Relaxed point defects in SnSc2Na2S6 (C2/m)

Each is one defect in a periodic cell, named by the atoms that it adds and removes. Nearby atoms may have rearranged, and its site needn't be the most stable one. Unless it was free, the lattice is the bulk crystal's, which may come from another functional.

S in place of one Sc atom (Na10S31Sc9Sn5, charge +1), loosely relaxed in r2SCAN:
55
Lattice="-8.5831 0 6.6987 0 11.222 0 -7.5539 5.611 -6.7424" pbc="T T T"
S -6.605 9.198 -5.401
S -6.471 5.637 -5.307
S -6.494 13.066 -5.278
Na -5.406 3.734 -3.364
Na -5.379 7.431 -3.372
Na -8.65 9.345 -3.372
Na -8.637 13.108 -3.383
S -7.53 3.757 -1.455
S -7.518 7.472 -1.475
S -10.77 9.34 -1.503
S -4.276 9.362 -1.488
S -14.065 11.214 -1.456
S -7.589 11.216 -1.467
S -10.761 13.071 -1.471
S -4.289 13.102 -1.458
S -13.983 14.96 -1.475
S -10.889 5.622 -1.448
S -4.333 5.592 -1.45
S -14.133 7.499 -1.41
Sc -12.865 9.339 -0.064
Sn -3.186 11.22 -0.054
Sc -9.706 3.73 -0.025
Sc -3.284 3.73 0.014
Sn -12.965 5.595 0.015
Sn -6.469 5.612 -0.032
Sn -0.006 5.694 -0.002
Sc -9.686 7.481 -0.036
Sc -3.236 7.503 -0.023
Sc -6.44 9.347 -0.042
Sc -0.003 9.368 -0.001
Sn -9.687 11.226 -0.03
Sc -12.915 13.111 -0.035
Sc -6.467 13.09 -0.031
S -2.058 1.89 1.365
S -11.861 3.742 1.43
S -5.39 3.73 1.441
S -8.571 5.609 1.401
S -2.087 5.606 1.399
S -11.858 7.483 1.399
S -5.396 7.462 1.403
S -8.622 9.368 1.388
S -2.163 9.35 1.423
S -11.821 11.201 1.394
S -5.277 11.237 1.39
S -8.632 13.081 1.411
Na -4.278 1.844 3.327
Na -7.508 3.74 3.305
Na -7.509 7.497 3.322
Na -10.74 9.344 3.308
Na -4.304 9.349 3.336
Na -10.764 13.033 3.32
S -9.652 7.458 5.223
S -9.54 3.581 5.347
S -9.672 11.254 5.266
S -8.576 2.049 6.678

S in place of one Sc atom (Na10S31Sc9Sn5, charge -1), loosely relaxed in r2SCAN:
55
Lattice="-8.5831 0 6.6987 0 11.222 0 -7.5539 5.611 -6.7424" pbc="T T T"
S -7.223 7.425 -6.018
S -6.543 13.065 -5.354
S -6.276 5.766 -5.319
S -6.371 9.143 -5.182
Na -8.634 9.264 -3.441
Na -8.632 13.095 -3.391
Na -5.365 3.677 -3.325
Na -5.197 7.47 -3.258
S -13.77 7.532 -1.627
S -7.543 3.722 -1.476
S -10.694 5.579 -1.535
S -7.498 7.465 -1.486
S -10.681 9.389 -1.51
S -7.58 11.23 -1.48
S -10.77 13.079 -1.478
S -4.317 13.081 -1.493
S -13.995 14.952 -1.517
S -4.37 5.61 -1.411
S -4.29 9.373 -1.433
S -14.077 11.194 -1.45
Sn -12.815 5.679 -0.22
Sc -12.825 9.287 -0.136
Sc -9.697 3.712 -0.018
Sc -3.236 3.705 -0.011
Sn -6.483 5.597 -0.014
Sc -9.649 7.496 -0.042
Sc -3.283 7.51 0.016
Sc -6.454 9.354 -0.046
Sn -9.681 11.222 -0.038
Sn -3.19 11.292 0.027
Sc -12.936 13.112 -0.029
Sc -6.443 13.095 -0.029
S -11.89 3.764 1.38
S -5.457 3.789 1.413
S -8.593 5.612 1.412
S -2.083 5.62 1.425
S -11.76 7.503 1.373
S -5.421 7.491 1.439
S -8.605 9.358 1.408
S -2.145 9.361 1.447
S -11.803 11.234 1.377
S -5.364 11.194 1.387
S -8.623 13.072 1.408
S -2.505 1.934 1.547
Na -4.351 1.835 3.329
Na -7.526 7.481 3.326
Na -4.307 9.346 3.326
Na -10.768 9.427 3.306
Na -7.58 3.668 3.397
Na -10.705 13.075 3.381
S -9.727 3.814 5.245
S -9.723 7.525 5.184
S -9.75 11.183 5.285
Sn -8.718 5.644 6.523
Sc -8.65 9.358 6.588

S in place of one Sc atom (Na10S31Sc9Sn5, charge -3), loosely relaxed in r2SCAN:
55
Lattice="-8.5831 0 6.6987 0 11.222 0 -7.5539 5.611 -6.7424" pbc="T T T"
Sc -7.519 14.976 -6.652
S -6.377 5.597 -5.319
S -6.418 13.153 -5.312
S -6.253 9.398 -5.188
Na -8.511 9.326 -3.524
Na -5.387 3.795 -3.388
Na -11.709 7.472 -3.384
Na -5.411 7.454 -3.427
Na -8.59 13.042 -3.425
Na -11.85 14.935 -3.348
S -13.585 7.53 -1.599
S -13.768 11.216 -1.56
S -10.619 9.37 -1.464
S -7.543 11.22 -1.451
S -10.665 13.121 -1.486
S -13.985 14.99 -1.496
S -7.516 3.753 -1.447
S -10.752 5.57 -1.427
S -4.329 5.62 -1.414
S -7.511 7.453 -1.449
S -4.346 9.391 -1.383
S -4.397 13.106 -1.403
Sn -12.945 5.682 -0.052
Sc -12.897 13.084 -0.099
Sc -9.682 3.734 0.014
Sn -6.445 5.618 0.012
Sc -9.691 7.484 -0.011
Sc -3.174 7.504 0.035
Sc -12.913 9.337 -0.025
Sc -6.459 9.309 0.009
Sn -16.015 11.131 0
Sn -9.646 11.21 -0.049
Sc -6.486 13.108 0.002
Sc -3.303 3.737 0.148
Sn -3.324 11.269 0.162
S -11.829 3.754 1.384
S -8.542 5.619 1.446
S -8.616 9.344 1.448
S -11.736 11.215 1.352
S -8.632 13.071 1.448
S -2.293 1.901 1.508
S -5.488 3.748 1.484
S -2.331 5.613 1.527
S -11.765 7.434 1.456
S -5.426 7.48 1.464
S -2.166 9.367 1.537
S -5.436 11.2 1.508
Na -10.994 13.025 3.181
Na -10.88 9.311 3.259
Na -7.573 7.462 3.435
Na -7.504 3.674 3.459
S -9.909 3.467 5.02
S -9.747 7.769 5.242
S -9.933 11.224 5.198
S -8.95 1.753 5.668

S in place of one Sc atom (Na10S31Sc9Sn5, charge -2, atomic moments summing to 0.7 μB), loosely relaxed in r2SCAN:
55
Lattice="-8.5831 0 6.6987 0 11.222 0 -7.5539 5.611 -6.7424" pbc="T T T"
Sc -7.511 14.965 -6.658
Sn -7.422 11.182 -6.599
S -6.381 5.569 -5.332
S -6.428 13.137 -5.273
S -6.352 9.394 -5.241
Na -8.558 9.303 -3.485
Na -5.373 3.787 -3.381
Na -11.768 7.458 -3.38
Na -5.424 7.461 -3.434
Na -8.612 13.058 -3.402
Na -11.84 14.951 -3.371
S -13.609 7.532 -1.613
S -7.523 3.758 -1.463
S -7.512 7.452 -1.471
S -10.657 9.383 -1.46
S -13.925 11.228 -1.516
S -7.553 11.225 -1.466
S -10.703 13.105 -1.482
S -13.991 14.967 -1.5
S -10.761 5.58 -1.433
S -4.333 5.62 -1.439
S -4.302 9.384 -1.425
S -4.37 13.105 -1.425
Sn -12.955 5.668 -0.076
Sc -12.887 13.094 -0.073
Sc -9.688 3.732 -0.001
Sn -6.449 5.622 -0.009
Sc -9.691 7.489 -0.018
Sc -3.172 7.505 -0.018
Sc -12.921 9.325 -0.048
Sc -6.459 9.32 -0.028
Sn -9.655 11.212 -0.036
Sc -6.49 13.106 -0.015
Sc -3.298 3.708 0.096
Sn -3.341 11.266 0.166
S -11.832 3.744 1.384
S -5.475 3.762 1.447
S -8.553 5.617 1.429
S -2.184 5.599 1.444
S -11.806 7.46 1.426
S -5.39 7.492 1.426
S -8.609 9.35 1.441
S -11.748 11.219 1.374
S -8.634 13.074 1.446
S -2.158 9.351 1.499
S -5.463 11.19 1.487
S -2.384 1.907 1.558
Na -10.938 13.067 3.216
Na -10.828 9.285 3.273
Na -7.49 3.686 3.421
Na -7.531 7.475 3.375
S -9.78 3.471 5.121
S -9.665 7.637 5.252
S -9.87 11.314 5.273
S -8.938 1.773 5.945

Na in place of one S atom (Na11S29Sc10Sn5, charge +1), loosely relaxed in r2SCAN:
55
Lattice="-8.5831 0 6.6987 0 11.222 0 -7.5539 5.611 -6.7424" pbc="T T T"
S -6.457 9.311 -5.328
S -6.451 13.139 -5.334
Na -5.177 3.541 -3.352
Na -5.178 7.677 -3.352
Na -8.577 9.41 -3.411
Na -8.567 13.021 -3.413
Na -8.779 5.609 -3.275
S -7.47 3.751 -1.561
S -7.469 7.463 -1.558
S -13.989 7.622 -1.594
S -13.985 14.813 -1.597
S -4.322 5.613 -1.485
S -10.692 9.357 -1.53
S -4.186 9.379 -1.452
S -14.027 11.22 -1.486
S -7.507 11.219 -1.502
S -10.685 13.075 -1.536
S -4.179 13.057 -1.455
S -10.936 5.611 -1.391
Sn -6.43 5.605 -0.082
Sc -12.845 9.338 -0.091
Sc -6.403 9.357 -0.064
Sn -16.078 11.222 -0.061
Sn -9.637 11.218 -0.071
Sc -12.838 13.101 -0.092
Sc -6.398 13.083 -0.068
Sc -9.713 3.709 -0.026
Sc -3.223 3.741 -0.018
Sc -9.71 7.505 -0.021
Sc -3.214 7.482 -0.018
Sn -3.138 11.218 0.001
Sn -13.103 5.606 0.143
S -8.518 5.606 1.326
S -8.528 13.068 1.349
S -2.021 1.852 1.423
S -11.749 3.62 1.431
S -5.36 3.753 1.374
S -2.045 5.609 1.385
S -5.36 7.464 1.369
S -11.752 7.598 1.433
S -8.532 9.372 1.356
S -2.019 9.37 1.425
S -11.734 11.219 1.35
S -5.25 11.22 1.382
Na -4.36 1.911 3.337
Na -7.498 3.789 3.261
Na -7.494 7.426 3.261
Na -4.354 9.302 3.334
Na -10.644 9.429 3.267
Na -10.641 13.024 3.265
S -9.685 3.813 5.165
S -9.679 7.406 5.158
S -9.567 11.224 5.331
Sc -8.528 9.143 6.448
Sc -8.528 2.079 6.453

Na in place of one S atom (Na11S29Sc10Sn5, charge +3), loosely relaxed in r2SCAN:
55
Lattice="-8.5831 0 6.6987 0 11.222 0 -7.5539 5.611 -6.7424" pbc="T T T"
Sc -7.556 14.922 -6.72
S -6.483 5.653 -5.334
S -6.533 13.004 -5.288
Na -5.432 3.801 -3.376
Na -8.72 9.257 -3.377
Na -8.709 13.133 -3.368
Na -5.277 7.242 -3.31
Na -5.321 11.343 -3.279
S -7.527 3.729 -1.456
S -10.84 5.598 -1.458
S -7.512 7.441 -1.499
S -4.319 9.322 -1.527
S -10.674 9.365 -1.548
S -7.544 11.212 -1.526
S -4.253 13.079 -1.456
S -14.002 14.965 -1.459
S -4.319 5.548 -1.42
S -14.028 7.546 -1.382
S -14.094 11.179 -1.383
S -10.769 13.032 -1.443
Sc -12.673 9.356 -0.213
Sc -6.473 9.313 -0.051
Sc -9.697 3.731 -0.022
Sc -3.23 3.712 0.027
Sn -12.927 5.622 -0.031
Sn -6.458 5.578 -0.026
Sc -9.648 7.434 -0.046
Sc -3.279 7.461 -0.014
Sn -9.647 11.236 -0.033
Sn -3.264 11.163 0.005
Sc -12.901 13.142 -0.018
Sc -6.473 13.096 -0.01
S -2.124 1.827 1.414
S -5.376 3.719 1.43
S -11.876 3.767 1.43
S -8.566 5.603 1.408
S -2.001 5.573 1.405
S -5.398 7.45 1.399
S -11.89 7.532 1.374
S -2.189 9.321 1.406
S -8.63 9.376 1.362
S -11.871 11.188 1.416
S -5.344 11.193 1.393
S -8.624 13.05 1.411
Na -10.739 9.317 3.223
Na -4.34 1.796 3.329
Na -7.494 3.728 3.325
Na -7.483 7.505 3.306
Na -4.321 9.34 3.346
Na -10.712 13.158 3.283
S -9.709 7.553 5.144
S -9.766 11.116 5.183
S -9.603 3.71 5.301
Sc -8.734 1.648 6.515
Sn -8.745 5.78 6.453

Na in place of one S atom (Na11S29Sc10Sn5, charge +2, atomic moments summing to 0.6 μB), loosely relaxed in r2SCAN:
55
Lattice="-8.5831 0 6.6987 0 11.222 0 -7.5539 5.611 -6.7424" pbc="T T T"
S -6.471 9.308 -5.323
S -6.469 13.138 -5.328
Na -8.591 9.423 -3.397
Na -8.586 13.013 -3.399
Na -5.183 3.526 -3.334
Na -8.678 5.612 -3.33
Na -5.181 7.689 -3.331
S -7.461 3.744 -1.553
S -7.461 7.474 -1.551
S -10.788 5.608 -1.513
S -4.338 5.61 -1.487
S -13.982 7.525 -1.529
S -10.712 9.359 -1.512
S -14.037 11.219 -1.479
S -7.519 11.219 -1.492
S -10.71 13.078 -1.516
S -13.977 14.913 -1.531
S -4.193 9.381 -1.443
S -4.19 13.058 -1.446
Sn -12.858 5.608 -0.082
Sn -6.432 5.608 -0.066
Sc -12.858 9.346 -0.07
Sc -6.404 9.37 -0.054
Sn -9.639 11.22 -0.07
Sc -12.855 13.091 -0.072
Sc -6.402 13.071 -0.056
Sc -9.66 3.696 -0.043
Sc -3.242 3.754 -0.017
Sc -9.659 7.519 -0.04
Sc -3.24 7.466 -0.017
Sn -16.093 11.221 -0.047
Sn -3.148 11.22 0.003
S -8.526 5.608 1.333
S -2.035 1.864 1.428
S -11.786 3.708 1.388
S -5.371 3.747 1.382
S -2.056 5.61 1.389
S -11.788 7.509 1.39
S -5.371 7.469 1.379
S -8.556 9.366 1.367
S -2.033 9.358 1.428
S -11.742 11.219 1.367
S -5.254 11.221 1.398
S -8.552 13.074 1.363
Na -4.342 1.932 3.318
Na -7.498 3.774 3.265
Na -7.494 7.444 3.267
Na -4.34 9.28 3.31
Na -10.663 9.412 3.278
Na -10.658 13.032 3.277
S -9.687 3.818 5.155
S -9.684 7.4 5.151
S -9.568 11.221 5.35
Sc -8.594 2.096 6.475
Sc -8.593 9.124 6.471

Na in place of one Sc atom (Na11S30Sc9Sn5, charge -2), relaxed in r2SCAN:
55
Lattice="-8.5831 0 6.6987 0 11.222 0 -7.5539 5.611 -6.7424" pbc="T T T"
S -6.348 5.51 -5.253
S -6.496 13.09 -5.345
S -6.395 9.509 -5.223
Na -5.346 3.713 -3.389
Na -5.431 7.466 -3.42
Na -8.595 9.31 -3.445
Na -8.594 13.09 -3.409
S -7.521 3.738 -1.477
S -13.83 7.48 -1.533
S -7.532 7.473 -1.454
S -10.709 9.374 -1.456
S -14.003 11.22 -1.503
S -7.576 11.22 -1.458
S -10.727 13.092 -1.495
S -4.3 13.096 -1.481
S -13.962 14.964 -1.508
S -10.794 5.6 -1.438
S -4.381 5.625 -1.421
S -4.315 9.329 -1.429
Sc -12.917 13.101 -0.054
Na -0.003 1.883 -0.004
Sc -9.68 3.722 -0.034
Sc -3.178 3.721 -0.013
Sn -12.949 5.643 -0.045
Sn -6.46 5.607 -0.012
Sc -9.7 7.496 -0.013
Sc -3.211 7.489 0.009
Sc -12.953 9.325 -0.036
Sc -6.451 9.336 -0.014
Sn -16.134 11.159 -0.044
Sn -9.671 11.219 -0.034
Sn -3.183 11.253 0
Sc -6.432 13.106 -0.034
Sc -16.133 15.019 -0.044
S -11.815 3.722 1.383
S -5.421 3.761 1.411
S -8.556 5.611 1.411
S -11.829 7.482 1.434
S -5.405 7.483 1.444
S -8.609 9.35 1.433
S -11.751 11.232 1.375
S -5.338 11.213 1.391
S -8.597 13.084 1.406
S -2.308 1.875 1.484
S -2.125 5.61 1.458
S -2.167 9.352 1.465
Na -4.291 1.878 3.35
Na -10.786 9.317 3.344
Na -4.291 9.367 3.345
Na -7.539 3.701 3.395
Na -7.532 7.48 3.367
Na -10.7 13.075 3.371
S -9.738 3.9 5.175
S -9.785 11.117 5.207
S -9.633 7.481 5.299

Na in place of one Sc atom (Na11S30Sc9Sn5, charge -1, atomic moments summing to 0.6 μB), relaxed in r2SCAN:
55
Lattice="-8.5831 0 6.6987 0 11.222 0 -7.5539 5.611 -6.7424" pbc="T T T"
Sn -7.541 11.174 -6.729
S -6.353 5.501 -5.256
S -6.483 13.079 -5.322
S -6.387 9.508 -5.219
Na -5.343 3.709 -3.381
Na -11.847 7.496 -3.387
Na -5.428 7.46 -3.413
Na -8.594 9.316 -3.432
Na -8.595 13.092 -3.398
S -7.52 3.744 -1.477
S -13.84 7.482 -1.525
S -10.706 9.378 -1.463
S -14.017 11.21 -1.498
S -7.569 11.222 -1.458
S -10.727 13.09 -1.492
S -4.292 13.097 -1.479
S -13.968 14.958 -1.506
S -10.798 5.604 -1.446
S -4.381 5.631 -1.429
S -7.527 7.48 -1.448
S -4.305 9.33 -1.436
Sc -12.909 13.098 -0.06
Sc -9.68 3.731 -0.039
Sc -3.22 3.735 0
Sn -12.939 5.637 -0.047
Sn -6.464 5.611 -0.015
Sc -9.701 7.495 -0.014
Sc -3.232 7.487 0.017
Sc -12.922 9.328 -0.047
Sc -6.447 9.346 -0.011
Sn -9.667 11.222 -0.034
Sn -3.188 11.246 -0.008
Sc -6.44 13.105 -0.038
Sc -16.121 14.994 -0.036
S -11.822 3.723 1.387
S -5.43 3.766 1.417
S -8.559 5.616 1.41
S -11.838 7.479 1.433
S -5.407 7.486 1.444
S -8.605 9.356 1.428
S -11.755 11.236 1.376
S -5.327 11.228 1.398
S -8.603 13.09 1.404
S -2.303 1.889 1.472
S -2.114 5.611 1.454
S -2.157 9.351 1.458
Na -10.789 9.311 3.323
Na -4.291 9.363 3.345
Na -7.537 3.699 3.386
Na -7.529 7.478 3.36
Na -10.701 13.066 3.364
S -9.754 3.911 5.176
S -9.775 11.095 5.205
S -9.65 7.457 5.28
Na -8.579 1.877 6.697

Na in place of one Sn atom (Na11S30Sc10Sn4, charge -2, atomic moments summing to 0.6 μB), loosely relaxed in r2SCAN:
55
Lattice="-8.5831 0 6.6987 0 11.222 0 -7.5539 5.611 -6.7424" pbc="T T T"
S -6.414 5.611 -5.308
S -6.41 9.197 -5.236
S -6.408 13.252 -5.237
Na -8.586 13.054 -3.452
Na -5.349 3.758 -3.378
Na -5.343 7.473 -3.379
Na -8.586 9.397 -3.447
S -7.502 3.755 -1.464
S -10.792 5.611 -1.478
S -13.967 7.448 -1.5
S -7.5 7.459 -1.471
S -10.715 9.335 -1.469
S -13.826 11.216 -1.545
S -7.577 11.224 -1.455
S -10.713 13.095 -1.473
S -13.972 14.981 -1.502
S -4.355 5.613 -1.439
S -4.326 9.383 -1.434
S -4.323 13.066 -1.44
Sc -12.984 9.375 -0.052
Sc -12.979 13.061 -0.053
Sc -9.676 3.721 -0.035
Sc -3.155 3.774 0.003
Sn -12.896 5.604 -0.034
Sn -6.444 5.613 0
Sc -16.131 7.53 -0.044
Sc -9.669 7.499 -0.032
Sc -3.151 7.451 0.002
Sc -6.462 9.333 -0.016
Sn -9.68 11.217 -0.05
Sn -3.234 11.227 -0.013
Sc -6.456 13.109 -0.014
S -5.42 3.733 1.426
S -11.808 3.765 1.393
S -8.548 5.607 1.406
S -11.804 7.448 1.387
S -5.42 7.498 1.423
S -8.63 9.371 1.424
S -2.163 9.377 1.449
S -11.775 11.217 1.385
S -5.34 11.22 1.429
S -8.629 13.078 1.417
S -2.157 1.855 1.452
S -2.303 5.615 1.497
Na -4.287 1.906 3.345
Na -4.289 9.314 3.346
Na -10.788 9.358 3.33
Na -10.784 13.072 3.33
Na -7.544 3.777 3.406
Na -7.547 7.436 3.403
S -9.724 3.578 5.191
S -9.723 7.635 5.191
S -9.716 11.219 5.261
Na -8.58 5.61 6.695
Sc -8.578 9.301 6.694

Sc in place of one S atom (Na10S29Sc11Sn5, charge +1), loosely relaxed in r2SCAN:
55
Lattice="-8.5831 0 6.6987 0 11.222 0 -7.5539 5.611 -6.7424" pbc="T T T"
Sc -7.503 14.728 -6.551
Sc -7.508 7.71 -6.549
S -6.716 5.608 -5.228
S -6.402 9.451 -5.236
S -6.396 12.988 -5.242
S -9.662 7.508 -5.062
S -9.658 14.932 -5.073
Na -5.195 3.77 -3.501
Sc -8.698 5.606 -3.501
Na -5.192 7.441 -3.5
Na -8.613 9.48 -3.429
Na -8.612 12.952 -3.433
S -7.534 3.834 -1.764
S -10.635 5.607 -1.818
S -7.529 7.382 -1.774
S -4.245 9.216 -1.611
S -10.768 9.388 -1.627
S -7.553 11.225 -1.576
S -10.762 13.051 -1.624
S -4.252 13.229 -1.605
S -14.211 7.64 -1.51
S -14.091 11.219 -1.538
S -14.208 14.796 -1.513
S -4.318 5.609 -1.446
Sn -3.058 11.225 -0.358
Sc -9.717 3.693 -0.194
Sn -12.969 5.608 -0.196
Sc -9.714 7.53 -0.199
Sc -6.36 9.381 -0.216
Sc -6.358 13.064 -0.206
Sn -6.46 5.608 -0.128
Sc -12.879 9.361 -0.132
Sn -9.689 11.218 -0.117
Sc -12.876 13.08 -0.132
Sc -3.263 3.726 0.016
Sc -3.263 7.496 0.021
S -5.159 11.216 1.135
S -8.581 5.613 1.201
S -8.528 9.349 1.218
S -8.531 13.092 1.221
S -11.741 3.645 1.269
S -5.475 3.736 1.321
S -5.478 7.486 1.318
S -11.74 7.573 1.261
S -11.748 11.221 1.342
S -2.094 5.609 1.379
Na -10.722 9.252 3.146
Na -10.724 13.187 3.157
Na -4.516 1.919 3.29
Na -7.621 3.786 3.254
Na -7.621 7.438 3.255
Na -4.519 9.289 3.288
S -9.725 3.691 5.286
S -9.724 7.524 5.285
Sn -8.579 5.609 6.645

Sc in place of one S atom (Na10S29Sc11Sn5, charge +3), relaxed in r2SCAN:
55
Lattice="-8.5831 0 6.6987 0 11.222 0 -7.5539 5.611 -6.7424" pbc="T T T"
Sn -7.55 11.221 -6.708
S -6.487 9.255 -5.338
S -6.486 13.194 -5.341
Na -11.65 7.537 -3.289
Na -8.531 9.378 -3.275
Na -8.529 13.062 -3.27
Na -11.649 14.899 -3.288
Na -5.373 3.593 -3.209
Na -5.375 7.628 -3.21
S -4.373 5.608 -1.379
S -10.675 9.335 -1.355
S -14.046 11.219 -1.404
S -10.675 13.099 -1.356
S -7.545 3.711 -1.279
S -7.549 7.504 -1.277
S -4.302 9.441 -1.27
S -7.546 11.218 -1.255
S -4.299 13 -1.271
S -10.961 5.612 -1.191
Sc -12.871 9.345 -0.027
Sc -12.87 13.088 -0.019
Sc -9.769 3.775 0.145
Sc -3.26 3.758 0.082
Sn -6.457 5.609 0.073
Sc -3.256 7.462 0.075
Sn -9.684 11.217 0.065
Sc -9.766 7.442 0.157
Sc -6.458 9.31 0.16
Sn -3.254 11.221 0.179
Sc -6.455 13.126 0.159
Sn -13.045 5.603 0.328
S -2.02 1.802 1.407
S -2.017 9.417 1.399
S -11.823 11.219 1.425
S -8.562 5.604 1.516
S -2.048 5.612 1.486
S -5.343 7.456 1.546
S -11.859 3.598 1.564
S -5.35 3.763 1.551
S -11.867 7.618 1.568
S -8.573 9.463 1.717
S -5.396 11.22 1.727
S -8.568 12.968 1.71
Na -7.522 3.885 3.378
Na -7.504 7.329 3.37
Na -10.889 9.389 3.414
Na -10.887 13.062 3.415
Sc -7.445 11.222 3.479
S -6.509 1.882 5.008
S -6.502 9.336 4.997
S -9.76 3.839 5.202
S -9.75 7.382 5.193
S -9.486 11.222 5.151
Sc -8.616 9.145 6.444
Sc -8.622 2.078 6.451

Sc in place of one S atom (Na10S29Sc11Sn5, charge +5), loosely relaxed in r2SCAN:
55
Lattice="-8.5831 0 6.6987 0 11.222 0 -7.5539 5.611 -6.7424" pbc="T T T"
Sc -7.555 14.92 -6.633
S -6.496 5.668 -5.316
S -6.521 12.91 -5.078
Na -5.464 3.901 -3.391
Na -5.297 7.267 -3.353
Na -8.806 9.238 -3.39
Na -8.815 13.153 -3.34
Sc -5.258 11.431 -3.146
S -4.349 9.435 -1.698
S -7.411 11.23 -1.727
S -7.541 7.447 -1.557
S -4.285 13.097 -1.639
S -7.573 3.748 -1.493
S -10.853 5.579 -1.47
S -4.314 5.581 -1.465
S -10.708 9.417 -1.483
S -14.007 7.527 -1.368
S -10.812 12.973 -1.351
S -14.011 14.903 -1.35
S -14.073 11.169 -1.292
Sn -6.473 5.591 -0.08
Sc -9.654 7.41 -0.065
Sc -12.716 9.307 -0.121
Sc -6.476 9.293 -0.14
Sn -9.615 11.229 -0.051
Sc -6.485 13.164 -0.058
Sc -9.71 3.756 -0.008
Sc -3.216 3.754 -0.028
Sn -12.914 5.599 -0.003
Sc -3.261 7.442 -0.045
Sn -3.188 11.149 0.069
Sc -12.913 13.115 0.125
S -5.397 7.484 1.316
S -8.596 9.417 1.304
S -5.336 11.208 1.273
S -2.152 1.849 1.367
S -5.359 3.727 1.353
S -8.539 5.615 1.398
S -2.034 5.573 1.373
S -11.85 7.493 1.399
S -2.224 9.288 1.429
S -8.586 13.011 1.366
S -11.848 3.763 1.484
S -12.059 11.131 1.656
Na -10.648 9.254 3.219
Na -4.375 1.784 3.299
Na -7.424 3.761 3.335
Na -7.427 7.463 3.336
Na -4.412 9.353 3.34
Na -10.601 13.167 3.263
S -9.661 7.562 5.205
S -9.773 11.08 5.218
S -9.595 3.703 5.269
Sc -8.715 1.646 6.503
Sn -8.736 5.731 6.459

Sc in place of one S atom (Na10S29Sc11Sn5, charge -1), relaxed in r2SCAN:
55
Lattice="-8.5831 0 6.6987 0 11.222 0 -7.5539 5.611 -6.7424" pbc="T T T"
Sn -7.368 11.14 -6.556
S -6.285 13.249 -5.186
S -6.595 5.776 -5.124
S -9.523 7.575 -5.047
S -9.562 15.044 -5.04
Sc -8.587 5.69 -3.459
Na -5.155 3.826 -3.432
Na -5.03 7.39 -3.394
Na -8.549 9.578 -3.446
Na -8.526 13.037 -3.445
S -10.594 5.697 -1.786
S -7.508 3.939 -1.697
S -7.489 7.473 -1.725
S -10.627 9.437 -1.665
S -13.873 11.369 -1.593
S -10.668 13.152 -1.562
S -4.243 9.233 -1.503
S -7.524 11.292 -1.549
S -4.341 13.271 -1.491
S -14.006 14.893 -1.53
S -4.266 5.656 -1.381
S -14.11 7.873 -1.394
Sc -12.665 9.579 -0.303
Sc -9.693 3.8 -0.138
Sn -12.9 5.713 -0.098
Sc -9.673 7.583 -0.148
Sc -6.372 9.433 -0.128
Sn -9.631 11.336 -0.078
Sn -3.257 11.264 -0.101
Sc -6.392 13.129 -0.091
Sc -12.878 13.195 -0.081
Sn -6.414 5.674 -0.048
Sc -16.033 14.923 0.008
Sc -3.204 3.796 0.074
Sc -3.156 7.482 0.125
S -8.565 9.409 1.25
S -8.566 5.714 1.275
S -11.728 7.806 1.296
S -8.576 13.199 1.297
S -11.67 3.756 1.361
S -5.485 3.791 1.396
S -5.464 7.56 1.378
S -11.743 11.302 1.36
S -5.523 11.269 1.381
S -2.324 5.64 1.582
Na -4.499 1.952 3.306
Na -4.415 9.347 3.307
Na -10.64 9.424 3.303
Na -10.716 13.104 3.305
Na -7.639 3.924 3.364
Na -7.566 7.536 3.351
S -9.407 11.131 5.138
S -9.792 3.682 5.261
S -9.577 7.376 5.462
Sc -8.711 1.786 6.497

Sc in place of one S atom (Na10S29Sc11Sn5, charge +2, atomic moments summing to 0.7 μB), relaxed in r2SCAN:
55
Lattice="-8.5831 0 6.6987 0 11.222 0 -7.5539 5.611 -6.7424" pbc="T T T"
Sc -7.512 7.697 -6.52
Sc -7.505 14.739 -6.524
S -6.667 5.607 -5.221
S -6.39 9.448 -5.241
S -6.385 12.989 -5.244
S -9.644 7.496 -5.054
S -9.639 14.942 -5.065
Na -5.221 3.766 -3.477
Sc -8.703 5.606 -3.499
Na -5.216 7.446 -3.481
Na -8.614 9.486 -3.428
Na -8.613 12.95 -3.428
S -7.547 3.847 -1.764
S -10.692 5.607 -1.801
S -7.544 7.373 -1.774
S -4.255 9.214 -1.614
S -10.775 9.38 -1.616
S -7.556 11.223 -1.571
S -10.773 13.061 -1.615
S -4.262 13.231 -1.607
S -4.313 5.609 -1.458
S -14.157 7.52 -1.479
S -14.091 11.216 -1.544
S -14.155 14.918 -1.486
Sn -3.074 11.225 -0.363
Sc -9.698 3.703 -0.208
Sn -12.952 5.607 -0.189
Sc -9.695 7.519 -0.212
Sc -6.36 9.379 -0.208
Sc -6.362 13.063 -0.2
Sn -6.455 5.61 -0.121
Sc -12.876 9.365 -0.134
Sn -9.682 11.219 -0.124
Sc -12.878 13.074 -0.137
Sc -3.263 3.733 -0.004
Sc -3.267 7.492 0.002
S -5.17 11.217 1.14
S -11.792 3.738 1.238
S -8.582 5.611 1.204
S -11.789 7.479 1.233
S -8.558 9.334 1.215
S -8.561 13.106 1.219
S -5.467 3.735 1.317
S -5.47 7.484 1.319
S -11.754 11.223 1.333
S -2.089 5.611 1.367
Na -10.748 9.228 3.142
Na -10.749 13.221 3.147
Na -7.609 3.757 3.243
Na -7.609 7.452 3.247
Na -4.5 1.922 3.266
Na -4.5 9.291 3.265
S -9.685 3.662 5.292
S -9.686 7.551 5.29
Sn -8.578 5.609 6.652
